Relaxed surfaces of NiTiF8 (P-421m)

Miller indices refer to the conventional cell with roughly a = 4.5 Å, c = 11.1 Å. A slab's termination, or an adsorbate's site, needn't be the most stable one. Unless it was free, the lattice is the bulk crystal's, which may come from another functional.

A (001) slab (16 F, 2 Ni and 2 Ti atoms), relaxed in r2SCAN+rVV10:
20
Lattice="4.5504 0 0 0 4.5504 0 0 0 24.1392" pbc="T T F"
F 3.689 1.414 7.353
F 0.862 3.137 7.353
Ni 0 2.275 8.538
F 1.27 1.005 8.592
F 3.28 3.546 8.592
F 3.617 1.341 9.863
F 0.934 3.209 9.863
Ti 2.275 0 10.085
F 1.357 0.918 11.239
F 3.193 3.633 11.239
F 3.633 1.357 12.9
F 0.918 3.193 12.9
Ti 0 2.275 14.054
F 1.341 0.934 14.276
F 3.209 3.617 14.276
F 3.546 1.27 15.548
F 1.005 3.28 15.548
Ni 2.275 0 15.601
F 1.414 0.862 16.786
F 3.137 3.689 16.786

A (001) slab (16 F, 2 Ni and 2 Ti atoms), relaxed in r2SCAN+rVV10:
20
Lattice="4.5504 0 0 0 4.5504 0 0 0 24.0752" pbc="T T F"
F 3.638 1.363 7.338
F 0.912 3.187 7.338
Ti 0 2.275 8.501
F 1.341 0.934 8.722
F 3.209 3.616 8.722
Ni 2.275 0 10.048
F 3.545 1.27 9.992
F 1.005 3.28 9.992
F 1.414 0.861 11.237
F 3.136 3.689 11.237
F 3.689 1.414 12.838
F 0.861 3.136 12.838
Ni 0 2.275 14.027
F 1.27 1.005 14.083
F 3.28 3.545 14.083
F 3.616 1.341 15.353
F 0.934 3.209 15.353
Ti 2.275 0 15.574
F 1.363 0.912 16.737
F 3.187 3.638 16.737

A (001) slab (32 F, 4 Ni and 4 Ti atoms), relaxed in r2SCAN+rVV10 with the first 24 atoms held:
40
Lattice="4.5504 0 0 0 4.5504 0 0 0 35.1081" pbc="T T F"
F 1.414 0.861 11.241
F 3.137 3.689 11.241
F 3.689 1.414 12.834
F 0.861 3.137 12.834
Ni 0 2.275 14.023
F 1.271 1.005 14.079
F 3.28 3.546 14.079
F 3.616 1.341 15.348
F 0.934 3.209 15.348
Ti 2.275 0 15.57
F 1.357 0.918 16.725
F 3.193 3.633 16.725
F 3.633 1.357 18.383
F 0.918 3.193 18.383
Ti 0 2.275 19.538
F 1.341 0.934 19.76
F 3.209 3.616 19.76
F 3.546 1.271 21.029
F 1.005 3.28 21.029
Ni 2.275 0 21.085
F 1.414 0.861 22.274
F 3.137 3.689 22.274
F 3.689 1.414 23.867
F 0.861 3.137 23.867
F 3.638 1.363 7.339
F 0.913 3.188 7.339
Ti 0 2.275 8.501
F 1.341 0.934 8.726
F 3.209 3.616 8.726
F 3.545 1.27 9.994
F 1.005 3.28 9.994
Ni 2.275 0 10.052
F 1.27 1.005 25.114
Ni 0 2.275 25.056
F 3.28 3.545 25.114
F 3.616 1.341 26.383
F 0.934 3.209 26.383
Ti 2.275 0 26.607
F 1.363 0.913 27.769
F 3.188 3.638 27.769
